Relaxed crystal structures

AgCdAlS3 (Cm), relaxed in r2SCAN+rVV10:
{"group": "Cm", "cell": {"a": 13.264, "b": 3.861, "c": 5.83, "beta": 116.29}, "sites": [["Ag", "2a", 0, 0, 0], ["Cd", "2a", 0.3257, 0, 0.3346], ["Al", "2a", 0.6565, 0, 0.6501], ["S", "2a", 0.1619, 0, 0.8792], ["S", "2a", 0.5026, 0, 0.2852], ["S", "2a", 0.8137, 0, 0.5972]]}

AgCdGaS3 (Cm), relaxed in r2SCAN+rVV10:
{"group": "Cm", "cell": {"a": 13.295, "b": 3.872, "c": 5.852, "beta": 116.37}, "sites": [["Ag", "2a", 0, 0, 0], ["Cd", "2a", 0.3249, 0, 0.3331], ["Ga", "2a", 0.6561, 0, 0.647], ["S", "2a", 0.161, 0, 0.8819], ["S", "2a", 0.5009, 0, 0.2801], ["S", "2a", 0.8153, 0, 0.597]]}
